Relaxed structures from a DFT study of the aqueous equilibrium [Hf(OH)2(H2O)6]²⁺ + C5H8O2 ⇌ [Hf(C5H7O2)(OH)(H2O)4]²⁺ + 3 H2O; ligand, in any protonation state: acetylacetonate

They can include metastable forms and fragments. Learned potentials proposed many of the starting structures.

A dissolved species (5 C, 16 H, 1 Hf and 7 O atoms, charge +2, singlet), relaxed in B3LYP-D4 in a continuum of water:
29
pbc="F F F"
Hf 0.787 0.052 -0.922
C -3.18 -1.486 0.44
C -1.986 -0.586 0.508
O -1.083 -0.783 -0.394
C -1.876 0.401 1.492
C -0.775 1.265 1.58
C -0.699 2.316 2.643
O 0.222 1.212 0.767
H -3.664 -1.369 -0.544
H -2.846 -2.535 0.512
H -3.905 -1.273 1.235
H -2.68 0.506 2.218
H -1.578 2.306 3.298
H 0.213 2.157 3.242
H -0.602 3.305 2.165
O 2.6 1.119 -0.098
O 0.249 1.405 -2.181
O 0.298 -1.66 -2.327
O 1.648 -1.607 0.353
O 2.572 -0.404 -2.308
H 2.495 1.507 0.788
H 3.503 0.764 -0.162
H 0.081 2.02 -2.901
H -0.636 -1.925 -2.369
H 0.655 -1.675 -3.231
H 1.278 -2.505 0.324
H 2.602 -1.696 0.515
H 3.144 -1.157 -2.085
H 3.163 0.327 -2.556

A dissolved species (5 C, 18 H, 1 Hf and 8 O atoms, charge +2, singlet), relaxed in B3LYP-D4 in a continuum of water:
32
pbc="F F F"
Hf -0.45 -0.975 0.61
C -0.974 3.4 -0.324
C -0.269 2.078 -0.385
O -0.808 1.124 0.292
C 0.903 1.924 -1.134
C 1.614 0.716 -1.208
C 2.884 0.624 -1.999
O 1.24 -0.362 -0.62
H -1.039 3.726 0.728
H -2.007 3.274 -0.687
H -0.466 4.17 -0.917
H 1.292 2.787 -1.67
H 3.148 1.575 -2.477
H 3.702 0.306 -1.332
H 2.774 -0.158 -2.769
O -1.071 -0.045 2.637
O -1.121 -1.37 -1.506
O 0.85 -2.79 -0.004
O 1.326 -0.823 1.99
O -1.288 -2.545 1.577
O -2.735 -0.675 0.402
H -1.402 0.866 2.58
H -1.743 -0.558 3.116
H -0.518 -1.806 -2.13
H -2.008 -1.741 -1.647
H 0.404 -3.604 -0.292
H 1.503 -2.567 -0.689
H 1.207 -1.046 2.928
H 2.176 -1.2 1.708
H -0.831 -3.384 1.72
H -3.035 0.248 0.447
H -3.256 -1.172 1.056

A dissolved species (5 C, 16 H, 1 Hf and 7 O atoms, charge +2, singlet), relaxed in B3LYP-D4 in a continuum of water:
29
pbc="F F F"
Hf -0.49 -0.784 -0.761
C 3.244 1.513 0.12
C 1.778 1.231 0.218
O 1.363 0.187 -0.415
C 0.926 2.063 0.954
C -0.45 1.829 1.066
C -1.329 2.74 1.864
O -1.039 0.833 0.5
H 3.516 1.639 -0.941
H 3.532 2.409 0.684
H 3.805 0.641 0.495
H 1.351 2.927 1.462
H -0.766 3.564 2.32
H -2.116 3.147 1.208
H -1.835 2.156 2.65
O -0.072 -2.139 1.004
O -2.6 -1.077 -0.012
O -0.95 0.098 -2.409
O 1.187 -2.004 -1.656
O -1.323 -2.708 -1.722
H -2.896 -0.514 0.723
H 2.099 -1.839 -1.366
H -1.214 0.368 -3.293
H -1.476 -3.479 -1.15
H 0.605 -2.834 0.963
H -0.789 -2.47 1.571
H -3.042 -1.938 0.069
H -2.119 -2.614 -2.271
H 1.099 -2.945 -1.877

A dissolved species (5 C, 18 H, 1 Hf and 8 O atoms, charge +2, singlet), relaxed in B3LYP-D4 in a continuum of water:
32
pbc="F F F"
Hf -0.43 -1.005 0.572
C -0.165 3.513 0.584
C 0.117 2.136 0.063
O -0.388 1.167 0.734
C 0.895 1.954 -1.092
C 1.219 0.694 -1.606
C 2.075 0.558 -2.829
O 0.822 -0.411 -1.075
H 0.217 3.592 1.615
H -1.256 3.665 0.633
H 0.288 4.296 -0.037
H 1.28 2.836 -1.601
H 2.973 -0.03 -2.576
H 1.522 -0.011 -3.594
H 2.375 1.531 -3.237
O -1.848 -0.254 2.246
O -0.866 -2.441 -1.193
O 1.403 -2.417 0.529
O 0.978 -0.519 2.264
O -1.157 -2.695 1.421
O -2.237 -0.323 -0.583
H -1.973 0.71 2.217
H -2.732 -0.651 2.314
H -0.225 -2.401 -1.922
H -0.935 -3.374 -0.929
H 1.178 -3.36 0.595
H 1.969 -2.32 -0.255
H 1.383 -1.251 2.759
H 0.714 0.156 2.912
H -1.577 -2.708 2.291
H -2.824 0.352 -0.205
H -2.796 -0.989 -1.017

A dissolved species with 12 outer waters (5 C, 40 H, 1 Hf and 19 O atoms, charge +2, singlet), relaxed in B3LYP-D4 in a continuum of water:
65
pbc="F F F"
Hf -0.238 0.591 0.599
C -4.148 -0.942 2.193
C -2.965 -0.022 2.175
O -2.113 -0.223 1.234
C -2.82 0.989 3.133
C -1.723 1.862 3.146
C -1.628 2.962 4.16
O -0.757 1.785 2.303
H -4.676 -0.873 1.227
H -3.794 -1.981 2.293
H -4.843 -0.711 3.01
H -3.593 1.108 3.891
H -2.473 2.956 4.859
H -0.683 2.866 4.72
H -1.592 3.931 3.634
O 1.606 0.865 1.745
O -0.324 2.367 -0.346
O -1.265 -0.198 -1.181
O 0.277 -1.551 1.118
O 1.356 0.171 -0.923
H 1.592 0.961 2.739
H 2.518 0.578 1.479
H -0.344 2.421 -1.329
H -1.97 -0.89 -1.182
H -0.888 -0.171 -2.106
H -0.168 -2.253 0.572
H 1.237 -1.798 1.122
H 1.536 -0.76 -1.207
H 2.169 0.722 -1.052
O -2.935 -2.252 -1.646
H -2.983 -2.152 -2.627
H -3.842 -2.383 -1.332
O 3.487 1.805 -1.093
H 3.905 2.037 -1.935
H 3.023 2.623 -0.763
O 1.975 3.814 -0.129
H 1.112 3.319 -0.121
H 2.166 4.007 0.802
O 1.835 -1.461 -4.158
H 2.576 -0.844 -4.267
H 1.948 -1.843 -3.258
O -0.52 -0.147 -3.72
H 0.326 -0.617 -3.929
H -1.249 -0.694 -4.087
O 1.663 1.081 4.396
H 2.1 0.311 4.793
H 0.77 1.081 4.778
O 1.762 -2.452 -1.598
H 2.314 -2.577 -0.795
H 0.89 -2.843 -1.364
O 4.089 0.174 0.972
H 4.103 0.773 0.187
H 4.816 0.452 1.549
O -2.739 -1.75 -4.353
H -3.482 -1.268 -4.75
H -2.603 -2.517 -4.933
O -0.686 -3.395 -0.599
H -0.786 -4.325 -0.346
H -1.549 -3.117 -0.989
O 2.895 -2.287 0.907
H 3.307 -2.936 1.497
H 3.453 -1.474 0.952
O -0.408 2.553 -3.13
H 0.411 2.921 -3.492
H -0.432 1.621 -3.446

A dissolved species with 12 outer waters (5 C, 40 H, 1 Hf and 19 O atoms, charge +2, singlet), relaxed in B3LYP-D4 in a continuum of water:
65
pbc="F F F"
Hf -0.246 -0.724 0.269
C -3.818 -3.007 1.708
C -2.899 -1.825 1.674
O -1.883 -1.925 0.889
C -3.148 -0.688 2.452
C -2.287 0.418 2.454
C -2.566 1.622 3.302
O -1.22 0.468 1.742
H -4.229 -3.168 0.698
H -3.241 -3.908 1.968
H -4.64 -2.873 2.421
H -4.032 -0.67 3.088
H -3.488 1.515 3.887
H -1.714 1.792 3.98
H -2.641 2.508 2.65
O 1.334 0.148 1.51
O -0.778 0.863 -0.876
O -0.893 -1.936 -1.517
O 0.788 -2.594 0.982
O 1.541 -0.808 -1.122
H 1.166 1.05 1.918
H 2.302 0.139 1.253
H -0.538 0.97 -1.821
H -1.885 -1.903 -1.67
H -0.475 -1.689 -2.392
H 0.432 -3.416 0.541
H 1.77 -2.62 0.862
H 2.241 -1.449 -0.86
H 2.036 0.026 -1.35
O -3.513 -1.695 -1.878
H -3.62 -0.754 -1.582
H -3.759 -1.697 -2.815
O 0.062 -1.223 -3.909
H 0.957 -1.551 -4.083
H 0.158 -0.247 -3.822
O -0.15 3.301 0.029
H -0.934 3.871 0.038
H -0.471 2.399 -0.258
O 1.017 2.62 2.411
H 0.552 2.973 1.611
H 0.363 2.673 3.125
O 3.375 -2.329 0.256
H 3.803 -1.488 0.542
H 4.08 -2.96 0.048
O 5.277 1.762 2.641
H 6.127 2.113 2.331
H 4.768 2.548 2.898
O 3.112 1.301 -1.635
H 3.665 1.154 -2.418
H 2.6 2.129 -1.819
O -0.355 -4.505 -0.498
H -0.6 -3.748 -1.073
H 0.256 -5.041 -1.025
O 1.481 3.395 -2.15
H 1.778 4.272 -2.438
H 0.906 3.533 -1.355
O -3.521 0.865 -0.917
H -2.534 0.949 -0.897
H -3.822 1.542 -1.541
O 3.893 0.263 0.813
H 4.419 0.825 1.432
H 3.794 0.762 -0.028
O -0.009 1.505 -3.497
H -0.707 1.935 -4.013
H 0.562 2.236 -3.16

A dissolved species with 12 outer waters (5 C, 42 H, 1 Hf and 20 O atoms, charge +2, singlet), relaxed in B3LYP-D4 in a continuum of water:
68
pbc="F F F"
Hf 0.068 0.461 0.326
C 0.073 4.985 0.348
C 0.446 3.629 -0.176
O 0.123 2.636 0.564
C 1.119 3.491 -1.401
C 1.565 2.253 -1.88
C 2.355 2.164 -3.153
O 1.344 1.141 -1.276
H 0.512 5.12 1.349
H -1.023 5.032 0.467
H 0.404 5.796 -0.313
H 1.357 4.388 -1.969
H 3.305 1.643 -2.958
H 1.795 1.551 -3.879
H 2.555 3.151 -3.588
O -1.564 1.18 1.847
O -0.218 -1.023 -1.366
O 1.946 -0.833 0.402
O 1.149 0.863 2.219
O -0.799 -1.248 1.206
O -1.571 1.176 -0.98
H -1.541 2.15 1.883
H -2.509 0.928 1.669
H 0.364 -0.966 -2.164
H -0.351 -1.989 -1.205
H 1.759 -1.764 0.683
H 2.508 -0.902 -0.42
H 1.462 0.121 2.807
H 0.865 1.614 2.806
H -1.094 -1.086 2.113
H -2.202 1.884 -0.679
H -2.114 0.525 -1.506
O 1.772 -3.753 3.76
H 2.609 -4.23 3.883
H 1.154 -4.163 4.386
O -3.523 2.84 -0.206
H -3.261 3.533 0.42
H -3.912 2.128 0.348
O 1.988 -0.968 3.966
H 1.92 -1.946 3.881
H 2.908 -0.799 4.22
O -4.119 0.518 1.245
H -3.951 -0.379 0.861
H -4.74 0.389 1.977
O 0.935 -3.241 1.156
H 1.207 -3.543 2.049
H 0.201 -2.577 1.298
O -0.342 -3.755 -1.163
H 0.152 -3.833 -0.311
H -1.199 -4.182 -1.013
O -3.226 -0.517 -2.239
H -3.275 -1.131 -1.467
H -2.796 -1.025 -2.943
O -3.205 -1.81 0.151
H -3.5 -2.699 0.395
H -2.284 -1.699 0.523
O 0.93 -3.931 -3.608
H 0.45 -3.97 -2.747
H 0.306 -4.276 -4.264
O 1.402 -1.271 -3.525
H 1.315 -0.789 -4.361
H 1.225 -2.228 -3.72
O 3.495 -1.093 -1.776
H 2.824 -1.156 -2.498
H 3.948 -1.95 -1.774
O 0.498 2.932 3.818
H -0.359 2.796 4.252
H 0.361 3.705 3.246

A dissolved species with 12 outer waters (5 C, 42 H, 1 Hf and 20 O atoms, charge +2, singlet), relaxed in B3LYP-D4 in a continuum of water:
68
pbc="F F F"
Hf 0.863 -0.173 -0.259
C 0.923 4.34 0.142
C 1.285 3.025 -0.484
O 0.814 1.979 0.084
C 2.099 2.985 -1.629
C 2.478 1.785 -2.239
C 3.366 1.774 -3.448
O 2.103 0.632 -1.812
H 1.23 4.337 1.199
H -0.173 4.457 0.125
H 1.388 5.188 -0.376
H 2.459 3.923 -2.048
H 4.272 1.188 -3.225
H 2.845 1.261 -4.273
H 3.651 2.785 -3.766
O -0.606 0.244 1.515
O 0.523 -1.42 -2.191
O 2.761 -1.495 -0.447
O 2.201 0.214 1.453
O 0.131 -2.016 0.47
O -0.975 0.54 -1.28
H -0.648 1.178 1.824
H -1.559 0.012 1.322
H 1.342 -1.685 -2.669
H -0.033 -2.227 -2.095
H 2.723 -2.349 0.047
H 3.014 -1.717 -1.372
H 2.479 -0.568 2.017
H 1.929 0.922 2.101
H -0.371 -1.943 1.293
H -1.447 1.298 -0.854
H -1.681 -0.143 -1.477
O -2.495 2.381 0.089
H -2.981 1.593 0.433
H -3.151 2.924 -0.373
O -1.175 -3.387 -1.36
H -1.076 -4.35 -1.363
H -0.72 -3.04 -0.541
O -2.903 -1.266 -1.553
H -3.514 -1.216 -2.327
H -2.461 -2.143 -1.582
O 2.122 -3.636 1.116
H 1.254 -3.207 0.876
H 2.06 -4.571 0.87
O 3.034 -2.03 -3.135
H 3.479 -1.37 -3.691
H 3.302 -2.894 -3.485
O -3.184 -0.123 0.923
H -3.244 -0.632 0.082
H -3.847 -0.498 1.549
O 1.442 1.919 3.401
H 1.078 1.17 3.914
H 0.647 2.384 3.071
O 2.704 -1.798 3.121
H 2.535 -2.593 2.572
H 1.852 -1.603 3.571
O 0.327 -0.669 4.021
H -0.373 -0.988 4.61
H -0.111 -0.478 3.162
O -1.104 2.838 2.439
H -1.755 2.747 3.151
H -1.636 2.902 1.611
O -5.027 -1.158 2.689
H -4.641 -1.374 3.553
H -5.746 -0.539 2.892
O -4.639 -0.99 -3.658
H -5.243 -1.74 -3.779
H -4.196 -0.896 -4.517
